Relaxed structures from a DFT study of interstitial Fe in Si3N4 (P63/m)

They can include metastable forms and reference structures, such as a clean host or a free molecule. Learned potentials proposed many of the starting structures, and made any amorphous part.

A periodic cell (FeN96Si72, charge +1, net moment 3 μB), relaxed in HSE06:
169
Lattice="0 -13.173 0 11.4082 -6.5865 0 -3.8027 6.5865 11.6245" pbc="T T T"
N 8.629 -15.36 0.728
Si 5.396 -14.69 0.724
Si 10.024 -14.328 0.724
N 5.2 -12.966 0.727
N 1.383 -11.191 0.713
N 8.987 -11.194 0.727
Si -0.205 -10.496 0.707
Si 7.397 -10.501 0.724
N -0.005 -8.785 0.734
N 4.824 -8.759 0.731
N 7.611 -8.785 0.734
Si 1.591 -8.111 0.729
Si 9.192 -8.103 0.707
Si 6.229 -7.741 0.729
N 1.41 -6.385 0.731
N 9 -6.38 0.713
N 5.174 -4.616 0.731
Si 3.589 -3.909 0.729
N 1.025 -2.189 0.713
N 3.802 -2.19 0.734
Si 2.421 -1.161 0.707
N 10.427 -17.65 2.178
Si 7.814 -15.843 2.178
N 6.232 -15.139 2.178
N 2.318 -13.378 2.178
N 9.995 -13.38 2.178
Si 5.19 -12.019 2.178
Si 9.813 -11.658 2.178
Si 2.221 -11.631 2.162
N 3.806 -10.976 2.184
N 6.589 -11.001 2.178
Si 4.016 -9.257 2.18
N 2.422 -8.571 2.184
N 10.072 -8.491 2.178
N 6.211 -6.79 2.184
Si 1.384 -5.437 2.18
Si 8.962 -5.435 2.162
Si 6.008 -5.067 2.18
N 0 -4.394 2.184
N 2.775 -4.399 2.184
N 7.603 -4.389 2.184
Si 0.226 -2.694 2.162
Fe 0 0 2.906
N 8.634 -15.361 3.628
Si 5.4 -14.693 3.632
Si 10.025 -14.323 3.632
N 5.197 -12.97 3.628
N 1.336 -11.269 3.634
N 8.986 -11.189 3.628
Si -0.226 -10.479 3.649
Si 7.392 -10.503 3.632
N 0 -8.779 3.628
N 4.819 -8.759 3.634
N 7.602 -8.784 3.628
Si 1.595 -8.102 3.634
Si 9.188 -8.129 3.649
Si 6.219 -7.741 3.634
N 1.413 -6.38 3.634
N 9.09 -6.382 3.634
N 5.176 -4.62 3.634
Si 3.595 -3.917 3.634
N 3.805 -2.198 3.628
N 0.981 -2.11 3.634
Si 2.446 -1.152 3.649
Si 5.18 -12.019 5.083
Si 2.216 -11.657 5.105
N 3.798 -10.975 5.078
N 6.584 -11.001 5.081
Si 4.012 -9.259 5.088
N 2.421 -8.566 5.084
N -1.41 -6.788 5.081
N 6.208 -6.794 5.084
Si 1.384 -5.432 5.087
Si 8.987 -5.426 5.105
Si -1.59 -5.063 5.083
Si 6.012 -5.07 5.088
N 0.005 -4.388 5.078
N 2.779 -4.4 5.084
N 7.606 -4.397 5.078
Si 0.205 -2.677 5.105
Si 7.819 -2.678 5.083
N -1.383 -1.983 5.098
N 6.235 -1.971 5.081
N 2.408 -0.206 5.098
N -1.025 2.188 5.098
N 8.626 -15.351 6.533
N 5.209 -12.968 6.533
N 1.37 -11.206 6.544
N 8.981 -11.201 6.533
Si 7.393 -10.501 6.536
N 0 -8.778 6.538
N 4.819 -8.76 6.537
N 7.602 -8.785 6.538
Si 1.592 -8.105 6.541
Si -1.382 -7.739 6.536
Si 6.224 -7.742 6.541
N 1.413 -6.38 6.537
N 9.02 -6.384 6.544
N 5.177 -4.62 6.537
Si 3.593 -3.913 6.541
N 1.018 -2.17 6.544
N 3.807 -2.198 6.538
Si 5.398 -1.52 6.536
Si -0.212 -10.491 6.553
Si 9.191 -8.111 6.553
Si 2.429 -1.158 6.553
Si 5.181 -12.019 7.986
N 3.801 -10.977 7.988
N 6.585 -11 7.987
Si 4.012 -9.261 7.992
N 2.427 -8.558 7.992
N -1.41 -6.79 7.987
N 6.198 -6.793 7.992
Si 1.382 -5.431 7.992
Si -1.591 -5.065 7.986
Si 6.014 -5.068 7.992
N 0.001 -4.39 7.988
N 2.784 -4.41 7.992
N 7.606 -4.392 7.988
Si 0.211 -2.675 8
Si 7.818 -2.676 7.986
N -1.375 -1.973 7.999
N 6.233 -1.97 7.987
N 2.396 -0.205 7.999
Si -2.422 1.154 8
Si 2.211 1.52 8
N -1.021 2.177 7.999
Si 7.394 -10.499 9.437
N 0 -8.781 9.448
N 4.822 -8.764 9.444
N 7.604 -8.783 9.448
Si 1.592 -8.105 9.444
Si -1.381 -7.741 9.437
Si 6.224 -7.742 9.444
N 1.408 -6.381 9.444
N -2.427 -4.614 9.438
N 5.179 -4.616 9.444
Si 3.593 -3.913 9.444
N 1.02 -2.174 9.45
N 3.804 -2.196 9.448
Si 5.395 -1.52 9.437
N -2.392 0.203 9.449
N 5.209 0.204 9.437
N 1.372 1.97 9.45
N -2.782 4.409 9.438
Si -2.212 -1.522 9.451
Si 2.424 -1.155 9.451
Si -0.212 2.676 9.451
Si 5.176 -12.015 10.883
N 3.799 -10.976 10.898
N 6.587 -11.004 10.892
Si 4.012 -9.261 10.895
N 2.429 -8.553 10.899
N -1.414 -6.789 10.892
N 6.193 -6.793 10.899
Si 1.382 -5.431 10.895
Si -1.585 -5.062 10.883
Si 6.014 -5.068 10.895
N 0.004 -4.389 10.898
N 2.787 -4.414 10.899
N 7.606 -4.396 10.898
Si 0.213 -2.672 10.901
Si 7.817 -2.683 10.883
N -1.376 -1.973 10.903
N 6.236 -1.967 10.892
N 2.396 -0.205 10.903
Si -2.42 1.152 10.9
Si 2.208 1.52 10.901
N -1.02 2.177 10.903

A periodic cell (FeN96Si72, net moment 2 μB), relaxed in HSE06:
169
Lattice="0 -13.173 0 11.4082 -6.5865 0 -3.8027 6.5865 11.6245" pbc="T T T"
N 8.625 -15.353 0.726
Si 5.394 -14.692 0.725
Si 10.026 -14.329 0.725
N 5.209 -12.966 0.726
N 1.397 -11.161 0.702
N 8.983 -11.201 0.726
Si -0.203 -10.502 0.709
Si 7.396 -10.499 0.725
N -0.004 -8.784 0.725
N 4.824 -8.764 0.73
N 7.609 -8.785 0.725
Si 1.59 -8.11 0.729
Si 9.197 -8.098 0.709
Si 6.229 -7.741 0.729
N 1.407 -6.383 0.73
N 8.967 -6.383 0.702
N 5.177 -4.614 0.73
Si 3.59 -3.909 0.729
N 1.044 -2.216 0.702
N 3.803 -2.192 0.725
Si 2.415 -1.16 0.709
N 10.414 -17.615 2.17
Si 7.815 -15.851 2.178
N 6.229 -15.146 2.178
N 2.356 -13.384 2.17
N 10.002 -13.379 2.178
Si 5.181 -12.016 2.178
Si 9.82 -11.653 2.178
Si 2.194 -11.65 2.162
N 3.794 -10.982 2.18
N 6.585 -10.995 2.178
Si 4.013 -9.265 2.18
N 2.427 -8.56 2.183
N 10.048 -8.521 2.17
N 6.2 -6.792 2.183
Si 1.378 -5.429 2.18
Si 8.992 -5.449 2.162
Si 6.018 -5.066 2.18
N 0.001 -4.382 2.179
N 2.782 -4.409 2.183
N 7.613 -4.396 2.179
Si 0.223 -2.662 2.162
Fe 0 0 2.905
N 8.626 -15.351 3.627
Si 5.391 -14.694 3.63
Si 10.03 -14.331 3.63
N 5.209 -12.968 3.627
N 1.36 -11.239 3.64
N 8.982 -11.2 3.627
Si -0.223 -10.512 3.648
Si 7.396 -10.495 3.63
N 0 -8.792 3.631
N 4.823 -8.765 3.632
N 7.614 -8.778 3.631
Si 1.588 -8.107 3.633
Si 9.215 -8.11 3.648
Si 6.227 -7.744 3.633
N 1.406 -6.381 3.632
N 9.053 -6.376 3.64
N 5.179 -4.614 3.632
Si 3.593 -3.909 3.633
N 3.795 -2.191 3.631
N 0.995 -2.145 3.64
Si 2.417 -1.138 3.649
Si 5.18 -12.019 5.081
Si 2.212 -11.662 5.101
N 3.799 -10.975 5.085
N 6.584 -10.996 5.08
Si 4.012 -9.261 5.085
N 2.425 -8.559 5.084
N -1.407 -6.79 5.08
N 6.2 -6.794 5.084
Si 1.382 -5.431 5.085
Si 8.994 -5.427 5.101
Si -1.59 -5.063 5.081
Si 6.014 -5.068 5.085
N 0.004 -4.389 5.085
N 2.784 -4.407 5.084
N 7.605 -4.395 5.085
Si 0.203 -2.671 5.101
Si 7.819 -2.678 5.081
N -1.397 -2.012 5.108
N 6.231 -1.973 5.08
N 2.441 -0.204 5.108
N -1.044 2.216 5.108
N 8.622 -15.344 6.533
N 5.217 -12.968 6.533
N 1.369 -11.205 6.546
N 8.977 -11.207 6.533
Si 7.392 -10.501 6.534
N 0.002 -8.775 6.544
N 4.817 -8.759 6.537
N 7.598 -8.784 6.544
Si 1.593 -8.104 6.539
Si -1.381 -7.738 6.534
Si 6.222 -7.741 6.539
N 1.414 -6.379 6.537
N 9.019 -6.386 6.546
N 5.177 -4.622 6.537
Si 3.593 -3.915 6.539
N 1.02 -2.169 6.546
N 3.808 -2.201 6.544
Si 5.398 -1.521 6.534
Si -0.213 -10.488 6.551
Si 9.19 -8.114 6.551
Si 2.432 -1.158 6.551
Si 5.182 -12.019 7.984
N 3.802 -10.978 7.988
N 6.585 -10.999 7.986
Si 4.013 -9.262 7.991
N 2.428 -8.557 7.992
N -1.409 -6.79 7.986
N 6.196 -6.792 7.992
Si 1.381 -5.431 7.991
Si -1.592 -5.065 7.984
Si 6.015 -5.067 7.991
N 0 -4.39 7.988
N 2.784 -4.411 7.992
N 7.606 -4.392 7.988
Si 0.211 -2.673 7.997
Si 7.818 -2.675 7.984
N -1.376 -1.973 8
N 6.233 -1.971 7.986
N 2.397 -0.205 8
Si -2.421 1.153 7.997
Si 2.21 1.519 7.997
N -1.021 2.178 8
Si 7.394 -10.5 9.437
N -0.001 -8.781 9.447
N 4.822 -8.762 9.443
N 7.605 -8.784 9.447
Si 1.591 -8.106 9.444
Si -1.382 -7.74 9.438
Si 6.225 -7.743 9.444
N 1.409 -6.381 9.443
N -2.427 -4.613 9.435
N 5.178 -4.617 9.443
Si 3.593 -3.911 9.444
N 1.021 -2.175 9.448
N 3.804 -2.195 9.447
Si 5.396 -1.52 9.437
N -2.394 0.203 9.448
N 5.208 0.205 9.435
N 1.373 1.971 9.448
N -2.782 4.408 9.435
Si -2.211 -1.522 9.45
Si 2.423 -1.154 9.451
Si -0.212 2.675 9.45
Si 5.173 -12.016 10.884
N 3.797 -10.972 10.89
N 6.585 -11.004 10.889
Si 4.012 -9.259 10.895
N 2.429 -8.551 10.897
N -1.414 -6.788 10.889
N 6.191 -6.794 10.897
Si 1.384 -5.432 10.895
Si -1.584 -5.059 10.884
Si 6.012 -5.069 10.895
N 0.008 -4.389 10.891
N 2.788 -4.414 10.897
N 7.604 -4.399 10.891
Si 0.213 -2.673 10.901
Si 7.819 -2.685 10.884
N -1.371 -1.966 10.901
N 6.237 -1.968 10.889
N 2.388 -0.205 10.902
Si -2.421 1.151 10.901
Si 2.208 1.521 10.901
N -1.017 2.17 10.901

A periodic cell (FeN96Si72, net moment 4 μB), relaxed in HSE06:
169
Lattice="0 -13.173 0 11.4082 -6.5865 0 -3.8027 6.5865 11.6245" pbc="T T T"
N 3.77 -2.136 0.646
N 8.654 -15.371 0.747
Si 5.394 -14.681 0.711
Si 10.023 -14.314 0.739
N 5.188 -12.958 0.727
N 8.979 -11.21 0.725
Si -0.235 -10.459 0.745
Si 7.394 -10.512 0.727
N -0.006 -8.753 0.729
N 4.826 -8.761 0.735
N 7.606 -8.8 0.739
Si 1.594 -8.104 0.733
Si 9.194 -8.116 0.734
Si 6.236 -7.753 0.74
N 1.416 -6.38 0.727
N 9.023 -6.389 0.733
N 5.175 -4.592 0.716
Si 3.582 -3.879 0.694
N 1 -2.202 0.726
Si 2.341 -1.111 0.707
N 1.38 -11.07 0.777
N 10.38 -17.574 2.192
Si 7.813 -15.849 2.184
N 6.221 -15.141 2.169
N 2.348 -13.358 2.179
N 9.987 -13.372 2.192
Si 5.172 -12.013 2.186
Si 9.813 -11.65 2.181
Si 2.196 -11.625 2.199
N 3.796 -10.971 2.188
N 6.581 -11.004 2.178
Si 4.01 -9.255 2.183
N 10.029 -8.561 2.186
N 2.432 -8.541 2.187
N 6.193 -6.786 2.18
Si 1.385 -5.424 2.172
Si 8.982 -5.43 2.182
Si 6.003 -5.058 2.174
N -0.004 -4.394 2.18
N 2.782 -4.387 2.159
N 7.598 -4.391 2.181
Si 0.203 -2.681 2.185
N 8.616 -15.347 3.638
Si 5.388 -14.692 3.625
Si 10.015 -14.319 3.649
N 5.204 -12.968 3.633
N 8.974 -11.192 3.625
Si -0.22 -10.485 3.647
Si 7.388 -10.494 3.63
N -0.006 -8.768 3.643
N 4.822 -8.761 3.63
N 7.601 -8.777 3.636
Si 1.59 -8.098 3.635
Si 9.194 -8.103 3.635
Si 6.221 -7.736 3.632
N 1.409 -6.372 3.628
N 9.017 -6.377 3.635
N 5.168 -4.61 3.628
Si 3.583 -3.903 3.622
N 1.017 -2.178 3.631
N 3.793 -2.186 3.61
Si 2.409 -1.144 3.624
N 1.367 -11.186 3.654
Si 5.18 -12.023 5.089
Si 2.204 -11.647 5.098
N 3.8 -10.98 5.087
N 6.582 -11 5.082
Si 4.017 -9.265 5.081
N 2.431 -8.548 5.086
N -1.447 -6.782 5.102
N 6.19 -6.786 5.08
Si 1.369 -5.427 5.08
Si 8.988 -5.428 5.089
Si -1.604 -5.053 5.08
Si 6.009 -5.064 5.079
N -0.008 -4.388 5.082
N 2.778 -4.415 5.079
N 7.601 -4.394 5.084
Si 0.209 -2.674 5.082
Si 7.81 -2.68 5.087
N -1.37 -1.962 5.081
N 6.223 -1.977 5.077
N 2.39 -0.203 5.084
N -1.023 2.19 5.1
N 8.611 -15.377 6.548
N 5.22 -12.98 6.539
N 8.986 -11.108 6.511
Si 7.378 -10.474 6.531
N 4.868 -8.795 6.513
N 7.607 -8.766 6.541
Si 1.597 -8.1 6.54
Si 9.202 -8.11 6.534
Si 6.231 -7.734 6.53
N 1.38 -6.375 6.537
N 9.008 -6.39 6.53
N 5.174 -4.627 6.536
Si 3.589 -3.93 6.534
N 1.024 -2.179 6.532
N 3.802 -2.217 6.524
Si 5.392 -1.535 6.534
Si 2.432 -1.168 6.524
N 1.378 -11.185 6.554
Si -0.216 -10.474 6.558
N -0.017 -8.743 6.566
Si -1.435 -7.718 6.58
N 2.551 -8.483 7.944
Si 5.188 -12.035 7.997
N 3.814 -10.988 7.983
N 6.587 -10.995 7.992
Si 4.073 -9.282 7.97
N 6.177 -6.801 7.991
N -1.653 -6.696 7.98
Si 1.372 -5.44 7.989
Si 6.005 -5.082 7.989
Si -1.594 -4.962 7.961
N 0.018 -4.377 7.993
N 2.788 -4.446 7.998
N 7.602 -4.429 7.993
Si 0.226 -2.656 7.991
Si 7.807 -2.728 7.995
N -1.363 -1.964 7.988
N 6.218 -2.004 7.985
N 2.426 -0.233 7.972
Si -2.418 1.13 7.987
Si 2.231 1.486 7.987
N -1.02 2.139 7.985
N 0.296 -8.999 9.338
Si 7.381 -10.479 9.447
N 4.856 -8.8 9.446
N 7.605 -8.769 9.447
Si 1.74 -8.175 9.426
Si 6.225 -7.741 9.447
Si -3.047 -6.937 9.416
N 5.178 -4.627 9.443
N -2.378 -4.468 9.446
Si 3.597 -3.924 9.443
N 1.03 -2.162 9.445
N 3.805 -2.215 9.443
Si -2.205 -1.531 9.445
Si 5.394 -1.531 9.445
Si 2.444 -1.154 9.445
N -2.389 0.191 9.444
N 5.144 0.19 9.448
N 1.393 1.807 9.448
Si -0.157 2.578 9.421
N 1.313 -6.434 9.456
N -2.828 4.415 9.452
Fe -0.705 -7.518 9.565
Si 5.188 -12.033 10.898
N 3.812 -10.989 10.91
N 6.59 -10.994 10.906
Si 4.061 -9.283 10.914
N 2.519 -8.509 10.924
N 6.174 -6.797 10.901
Si 1.376 -5.431 10.906
Si 6.008 -5.079 10.897
Si -1.606 -4.924 10.948
N 0.017 -4.37 10.904
N 2.79 -4.438 10.89
N 7.605 -4.424 10.898
Si 7.802 -2.722 10.901
Si 0.227 -2.65 10.9
N -1.366 -1.965 10.904
N 6.216 -1.998 10.907
N 2.425 -0.232 10.919
Si -2.409 1.141 10.892
Si 2.228 1.486 10.907
N -1.012 2.163 10.879
N -1.711 -6.644 10.959

A periodic cell (FeN96Si72, charge -1, net moment 3 μB), relaxed in HSE06:
169
Lattice="0 -13.173 0 11.4082 -6.5865 0 -3.8027 6.5865 11.6245" pbc="T T T"
N 8.613 -15.344 0.725
Si 5.387 -14.704 0.742
Si 10.022 -14.332 0.724
N 5.21 -12.976 0.731
N 1.376 -11.192 0.728
N 8.982 -11.207 0.727
Si -0.215 -10.499 0.723
Si 7.394 -10.507 0.725
N -0.004 -8.785 0.722
N 4.825 -8.766 0.714
N 7.606 -8.792 0.726
Si 1.59 -8.113 0.729
Si 9.193 -8.103 0.725
Si 6.228 -7.747 0.719
N 1.401 -6.389 0.73
N 9.011 -6.379 0.724
N 5.166 -4.627 0.735
Si 3.583 -3.917 0.73
N 1.011 -2.176 0.722
Si 2.415 -1.155 0.728
N 3.792 -2.199 0.751
N 10.385 -17.581 2.176
Si 7.817 -15.848 2.179
N 6.228 -15.154 2.191
N 2.392 -13.379 2.18
N 10 -13.382 2.178
Si 5.181 -12.024 2.18
Si 2.209 -11.652 2.178
Si 9.822 -11.658 2.178
N 3.803 -10.982 2.163
N 6.591 -11.01 2.175
Si 4.014 -9.265 2.164
N 2.431 -8.556 2.179
N 10.037 -8.554 2.176
N 6.205 -6.796 2.17
Si 1.381 -5.445 2.185
Si 8.985 -5.431 2.177
Si 6.013 -5.072 2.177
N 0.004 -4.396 2.177
N 2.78 -4.42 2.185
N 7.603 -4.392 2.187
Si 0.212 -2.679 2.177
N 8.626 -15.344 3.633
Si 5.396 -14.698 3.639
Si 10.035 -14.326 3.635
N 5.216 -12.978 3.627
N 1.366 -11.211 3.623
N 8.994 -11.198 3.625
Si -0.212 -10.495 3.631
Si 7.404 -10.51 3.627
N 0.007 -8.781 3.626
N 4.84 -8.777 3.597
N 7.618 -8.791 3.627
Si 9.205 -8.104 3.633
Si 6.235 -7.753 3.616
N 1.413 -6.39 3.641
N 9.02 -6.377 3.632
N 5.173 -4.627 3.633
Si 3.589 -3.916 3.631
N 1.028 -2.181 3.625
N 3.805 -2.203 3.639
Si 2.427 -1.157 3.632
Si 1.608 -8.124 3.657
N 3.802 -11.009 5.035
Si 5.191 -12.024 5.081
Si 2.205 -11.657 5.08
N 6.62 -11.039 5.069
Si 4.061 -9.307 5.061
N 2.465 -8.588 5.087
N -1.411 -6.784 5.082
N 6.234 -6.793 5.061
Si 1.36 -5.431 5.085
Si 8.995 -5.421 5.085
Si -1.594 -5.062 5.087
Si 6.025 -5.077 5.072
N -0.004 -4.378 5.079
N 2.772 -4.406 5.084
N 7.605 -4.383 5.092
Si 0.225 -2.666 5.085
Si 7.824 -2.664 5.092
N 6.23 -1.967 5.096
N -1.35 -1.949 5.081
N 2.39 -0.211 5.077
N -1.023 2.194 5.084
N 5.011 -8.963 6.438
N 8.634 -15.336 6.54
N 5.203 -12.946 6.545
N 1.359 -11.23 6.517
N 8.988 -11.192 6.538
Si -0.191 -10.463 6.536
Si 7.387 -10.491 6.535
N 0.034 -8.756 6.513
N 7.657 -8.781 6.529
Si 9.227 -8.095 6.538
Si 6.256 -7.778 6.501
Si -1.343 -7.74 6.538
N 1.351 -6.368 6.537
N 9.027 -6.371 6.537
N 5.148 -4.659 6.536
Si 3.574 -3.878 6.528
N 1.036 -2.173 6.542
N 3.803 -2.176 6.542
Si 5.394 -1.488 6.543
Si 1.715 -8.103 6.616
Si 2.423 -1.116 6.552
Fe 3.843 -6.558 7.248
Si 3.923 -8.934 7.926
Si 5.139 -11.937 7.984
N 6.615 -11.015 7.992
N 3.813 -10.861 7.974
N -1.415 -6.788 7.998
N 6.221 -6.804 7.977
Si 1.368 -5.458 8.01
Si -1.591 -5.062 7.991
Si 6.03 -5.068 7.999
N 0.007 -4.387 8.002
N 2.798 -4.432 7.993
N 7.607 -4.382 7.985
Si 0.223 -2.672 7.992
Si 7.811 -2.661 7.984
N -1.354 -1.955 7.995
N 6.222 -1.966 7.987
N 2.411 -0.152 7.992
Si -2.41 1.166 7.987
Si 2.24 1.634 7.996
N -1.022 2.195 7.986
N 2.14 -8.941 8.103
Si 7.394 -10.501 9.439
N 7.613 -8.782 9.444
N -2.419 -4.604 9.447
N 5.184 -4.613 9.447
N 1.034 -2.17 9.439
N 3.801 -2.186 9.437
Si -2.208 -1.516 9.442
Si 5.389 -1.491 9.436
Si 2.427 -1.122 9.429
N -2.394 0.212 9.442
N 5.194 0.23 9.43
N -2.825 4.431 9.444
N -0.09 -8.794 9.526
N 4.822 -8.746 9.469
Si 1.508 -8.175 9.481
Si 6.221 -7.755 9.452
Si -1.423 -7.731 9.456
N 1.378 -6.42 9.456
Si 3.598 -3.9 9.453
N 1.332 1.915 9.474
Si -0.226 2.661 9.455
Si 5.172 -12.011 10.89
N 3.788 -10.979 10.911
N 6.588 -11.004 10.896
Si 4 -9.262 10.881
N 2.398 -8.579 10.92
N -1.435 -6.781 10.909
N 6.215 -6.787 10.901
Si 1.378 -5.451 10.896
Si -1.591 -5.056 10.899
Si 6.017 -5.07 10.902
N 0.007 -4.392 10.893
N 2.787 -4.425 10.894
N 7.6 -4.387 10.898
Si 0.218 -2.674 10.887
Si 7.8 -2.67 10.896
N -1.369 -1.967 10.896
N 6.218 -1.96 10.893
N 2.405 -0.21 10.903
Si -2.432 1.151 10.903
Si 2.198 1.513 10.901
N -1.035 2.164 10.913

A periodic cell (FeN96Si72, charge -1, net moment 3 μB), relaxed in HSE06:
169
Lattice="0 -13.173 0 11.4082 -6.5865 0 -3.8027 6.5865 11.6245" pbc="T T T"
N 8.619 -15.356 0.715
Si 5.391 -14.681 0.713
Si 10.018 -14.328 0.724
N 5.216 -12.955 0.7
N 1.376 -11.192 0.725
N 8.983 -11.195 0.731
Si -0.211 -10.496 0.728
Si 7.396 -10.492 0.732
N -0.006 -8.779 0.728
N 4.816 -8.755 0.732
N 7.606 -8.774 0.735
Si 1.587 -8.1 0.74
Si 9.201 -8.104 0.724
Si 6.222 -7.738 0.728
N 9.014 -6.379 0.717
N 5.175 -4.607 0.721
Si 3.586 -3.906 0.717
N 1.02 -2.182 0.729
N 3.8 -2.188 0.712
Si 2.415 -1.15 0.725
N 1.413 -6.377 0.76
N 10.389 -17.595 2.177
Si 7.811 -15.858 2.171
N 6.237 -15.13 2.165
N 2.386 -13.368 2.174
N 9.98 -13.379 2.169
Si 5.186 -12.01 2.159
Si 2.209 -11.644 2.177
Si 9.823 -11.65 2.185
N 3.803 -10.971 2.178
N 6.588 -10.989 2.181
Si 4.002 -9.253 2.182
N 2.414 -8.561 2.194
N 10.038 -8.553 2.176
N 6.184 -6.79 2.179
Si 1.394 -5.43 2.238
Si 8.98 -5.438 2.175
Si 6.007 -5.064 2.172
N 0.006 -4.393 2.194
N 2.788 -4.394 2.169
N 7.6 -4.399 2.164
Si 0.217 -2.679 2.185
N 8.624 -15.388 3.615
Si 5.415 -14.673 3.625
Si 9.992 -14.327 3.627
N 5.228 -12.947 3.622
N 1.376 -11.192 3.632
N 8.993 -11.17 3.627
Si -0.223 -10.504 3.639
Si 7.403 -10.496 3.632
N -0.02 -8.782 3.644
N 7.6 -8.78 3.636
N 4.807 -8.745 3.639
Si 1.57 -8.088 3.646
Si 9.201 -8.12 3.633
Si 6.224 -7.738 3.63
N 8.973 -6.4 3.619
N 5.176 -4.604 3.621
Si 3.597 -3.866 3.608
N 1.025 -2.168 3.631
N 3.826 -2.155 3.595
Si 2.427 -1.148 3.624
N 1.441 -6.374 3.686
N -1.536 -6.79 5.031
N 2.777 -4.29 5.036
Si 5.193 -12.002 5.076
Si 2.214 -11.656 5.079
N 3.804 -10.967 5.088
N 6.59 -10.982 5.085
Si 3.996 -9.253 5.084
N 2.403 -8.564 5.107
N 6.195 -6.783 5.084
Si 8.944 -5.461 5.079
Si -1.572 -5.07 5.079
Si 6.004 -5.049 5.074
N 0.029 -4.417 5.111
N 7.592 -4.383 5.096
Si 0.237 -2.713 5.089
Si 7.854 -2.652 5.114
N -1.356 -1.977 5.083
N 6.245 -1.959 5.082
N 2.403 -0.199 5.075
N -1.025 2.072 5.06
Si 1.425 -5.523 5.282
N 8.681 -15.327 6.536
N 5.23 -12.941 6.532
N 1.372 -11.261 6.537
N 8.996 -11.19 6.538
Si 7.417 -10.509 6.537
N -0.068 -8.993 6.538
N 7.614 -8.79 6.539
N 4.799 -8.703 6.536
Si 1.446 -8.237 6.537
Si 9.216 -8.126 6.541
Si 6.256 -7.737 6.537
Si -1.169 -7.642 6.538
N 0.588 -6.71 6.54
N 8.975 -6.404 6.542
N 5.104 -4.676 6.538
Si 3.525 -3.824 6.537
N 1.033 -2.166 6.542
N 3.824 -2.135 6.537
Si 5.42 -1.489 6.533
Si 2.422 -1.131 6.539
Si -0.256 2.52 6.538
Fe 3.4 -6.231 6.566
Si 1.415 -5.522 7.799
Si 5.193 -12.002 7.986
N 3.804 -10.967 7.98
N 6.59 -10.982 7.99
Si 3.997 -9.253 7.988
N 2.407 -8.555 7.969
N -1.539 -6.789 8.043
N 6.192 -6.783 7.991
Si -1.575 -5.069 7.999
Si 6.005 -5.049 8.002
N 0.026 -4.415 7.971
N 7.592 -4.383 7.982
N 2.78 -4.298 8.038
Si 0.234 -2.71 7.994
Si 7.855 -2.653 7.958
N -1.358 -1.975 8.001
N 6.246 -1.961 7.984
N 2.403 -0.2 8.003
Si -2.464 1.125 8.007
Si 2.213 1.517 7.994
N -1.025 2.072 8.015
Si 7.402 -10.495 9.445
N -0.02 -8.781 9.428
N 7.599 -8.78 9.443
N 4.807 -8.747 9.434
Si 1.569 -8.086 9.431
Si -1.416 -7.74 9.447
Si 6.222 -7.738 9.445
N 1.435 -6.372 9.396
Si 5.417 -1.503 9.441
N 5.228 0.223 9.437
N 1.375 1.982 9.44
Si -0.225 2.669 9.435
N -2.416 -4.582 9.45
N 5.178 -4.605 9.456
Si 3.598 -3.869 9.467
N 1.024 -2.167 9.452
N 3.826 -2.157 9.478
Si -2.21 -1.531 9.451
Si 2.427 -1.149 9.453
N -2.435 0.188 9.469
N -2.782 4.371 9.456
Si 1.392 -5.426 10.843
Si 5.185 -12.01 10.893
N 3.801 -10.972 10.886
N 6.588 -10.992 10.897
Si 4.001 -9.254 10.889
N 2.416 -8.556 10.883
N -1.428 -6.789 10.904
N 6.182 -6.793 10.897
Si -1.587 -5.061 10.894
Si 6.01 -5.066 10.905
N 0.004 -4.388 10.891
N 2.788 -4.393 10.908
N 7.601 -4.402 10.914
Si 0.212 -2.674 10.898
Si 7.817 -2.688 10.901
N -1.375 -1.965 10.91
N 6.241 -1.963 10.898
N 2.388 -0.195 10.904
Si -2.427 1.145 10.921
Si 2.207 1.529 10.894
N -1.021 2.164 10.895
